Relaxed crystal structures

Sr3Ta5O15 (P4/mbm), relaxed in r2SCAN:
{"group": "P4/mbm", "cell": {"a": 12.464, "c": 3.946}, "sites": [["Sr", "2a", 0, 0, 0], ["Sr", "4g", 0.1641, 0.6641, 0], ["Ta", "2c", 0, 0.5, 0.5], ["Ta", "8j", 0.0808, 0.21, 0.5], ["O", "2d", 0, 0.5, 0], ["O", "4h", 0.2692, 0.7692, 0.5], ["O", "8i", 0.0832, 0.2055, 0], ["O", "8j", 0.008, 0.6588, 0.5], ["O", "8j", 0.0621, 0.8637, 0.5]]}

Pb11Ta5O26 (C2/m), relaxed in r2SCAN:
{"group": "C2/m", "cell": {"a": 13.164, "b": 7.592, "c": 13.287, "beta": 109.73}, "sites": [["Pb", "2a", 0, 0, 0], ["Pb", "2b", 0, 0.5, 0], ["Pb", "2c", 0, 0, 0.5], ["Pb", "4i", 0.2507, 0, 0.254], ["Pb", "4i", 0.2517, 0, 0.7577], ["Pb", "8j", 0.0022, 0.2461, 0.7578], ["Ta", "2d", 0, 0.5, 0.5], ["Ta", "4e", 0.25, 0.25, 0], ["Ta", "4f", 0.25, 0.25, 0.5], ["O", "4i", 0.0686, 0, 0.7013], ["O", "4i", 0.0782, 0, 0.1706], ["O", "4i", 0.2155, 0, 0.5221], ["O", "4i", 0.2748, 0, 0.9741], ["O", "4i", 0.4184, 0, 0.3454], ["O", "8j", 0.0934, 0.211, 0.9665], ["O", "8j", 0.0958, 0.3123, 0.4751], ["O", "8j", 0.2122, 0.2123, 0.3443], ["O", "8j", 0.2174, 0.2912, 0.8442]]}
